Relaxed surfaces of FeSiB (C2/m)

Miller indices refer to the conventional cell with roughly a = 7.1 Å, b = 3.1 Å, c = 5.7 Å, beta = 108.4°. A slab's termination, or an adsorbate's site, needn't be the most stable one. Unless it was free, the lattice is the bulk crystal's, which may come from another functional.

A (001) slab (8 B, 8 Fe and 8 Si atoms), relaxed in RPBE:
24
Lattice="3.1808 0 0 0 7.1507 0 0 0 23.5669" pbc="T T F"
Si 0 0.742 7.114
Si 1.59 4.317 7.114
Fe 0 2.864 8.058
Fe 1.59 6.439 8.058
B 1.59 1.432 8.346
B 0 5.007 8.346
B 1.59 0.372 9.783
B 0 3.947 9.783
Fe 1.59 2.493 10.095
Fe 0 6.069 10.095
Si 0 1.044 11.074
Si 1.59 4.62 11.074
Si 1.59 2.531 12.493
Si 0 6.106 12.493
Fe 0 1.082 13.472
Fe 1.59 4.657 13.472
B 0 3.204 13.784
B 1.59 6.779 13.784
B 0 2.143 15.221
B 1.59 5.719 15.221
Fe 1.59 0.711 15.509
Fe 0 4.287 15.509
Si 1.59 2.834 16.453
Si 0 6.409 16.453

A (001) slab with H added as an adsorbate (16 B, 16 Fe, 1 H and 16 Si atoms, net moment 0.1 μB), relaxed in RPBE with the first 24 atoms held:
49
Lattice="6.3617 0 0 0 7.1507 0 0 0 23.5669" pbc="T T F"
Si 0 0.742 5.864
Si 3.181 0.742 5.864
Si 1.59 4.317 5.864
Si 4.771 4.317 5.864
Fe 0 2.864 6.808
Fe 3.181 2.864 6.808
Fe 1.59 6.439 6.808
Fe 4.771 6.439 6.808
B 1.59 1.432 7.096
B 4.771 1.432 7.096
B 0 5.007 7.096
B 3.181 5.007 7.096
B 1.59 0.372 8.533
B 4.771 0.372 8.533
B 0 3.947 8.533
B 3.181 3.947 8.533
Fe 1.59 2.493 8.845
Fe 4.771 2.493 8.845
Fe 0 6.069 8.845
Fe 3.181 6.069 8.845
Si 0 1.044 9.824
Si 3.181 1.044 9.824
Si 1.59 4.62 9.824
Si 4.771 4.62 9.824
Si 1.595 2.537 11.244
Si 4.767 2.537 11.244
Si 0 6.1 11.249
Si 3.181 6.114 11.245
Fe 0 1.079 12.205
Fe 3.181 1.086 12.222
Fe 1.608 4.661 12.227
Fe 4.753 4.661 12.227
B 0 3.219 12.512
B 3.181 3.207 12.545
B 1.589 6.768 12.544
B 4.773 6.768 12.544
B 0 2.152 13.944
B 3.181 2.158 13.99
B 1.56 5.737 14.016
B 4.802 5.737 14.016
Fe 1.587 0.74 14.233
Fe 4.775 0.74 14.232
Fe 0 4.271 14.217
Fe 3.181 4.305 14.285
Si 1.558 2.842 15.201
Si 4.804 2.842 15.201
Si 3.181 6.463 15.183
Si 0 6.44 15.276
H 0 6.23 16.761

A (001) slab (16 B, 16 Fe and 16 Si atoms), relaxed in RPBE with the first 24 atoms held:
48
Lattice="6.3617 0 0 0 7.1507 0 0 0 23.5669" pbc="T T F"
Si 0 0.742 5.864
Si 3.181 0.742 5.864
Si 1.59 4.317 5.864
Si 4.771 4.317 5.864
Fe 0 2.864 6.808
Fe 3.181 2.864 6.808
Fe 1.59 6.439 6.808
Fe 4.771 6.439 6.808
B 1.59 1.432 7.096
B 4.771 1.432 7.096
B 0 5.007 7.096
B 3.181 5.007 7.096
B 1.59 0.372 8.533
B 4.771 0.372 8.533
B 0 3.947 8.533
B 3.181 3.947 8.533
Fe 1.59 2.493 8.845
Fe 4.771 2.493 8.845
Fe 0 6.069 8.845
Fe 3.181 6.069 8.845
Si 0 1.044 9.824
Si 3.181 1.044 9.824
Si 1.59 4.62 9.824
Si 4.771 4.62 9.824
Si 1.59 2.533 11.244
Si 4.772 2.533 11.244
Si 0 6.108 11.244
Si 3.181 6.107 11.245
Fe 0 1.083 12.225
Fe 3.181 1.083 12.222
Fe 1.585 4.659 12.224
Fe 4.777 4.659 12.224
B 0 3.203 12.537
B 3.181 3.205 12.534
B 1.591 6.78 12.534
B 4.771 6.78 12.534
B 0 2.144 13.975
B 3.181 2.148 13.969
B 1.591 5.721 13.971
B 4.771 5.721 13.971
Fe 1.596 0.714 14.259
Fe 4.766 0.714 14.259
Fe 0 4.289 14.263
Fe 3.181 4.29 14.257
Si 1.592 2.837 15.2
Si 4.769 2.837 15.2
Si 0 6.417 15.196
Si 3.181 6.411 15.198
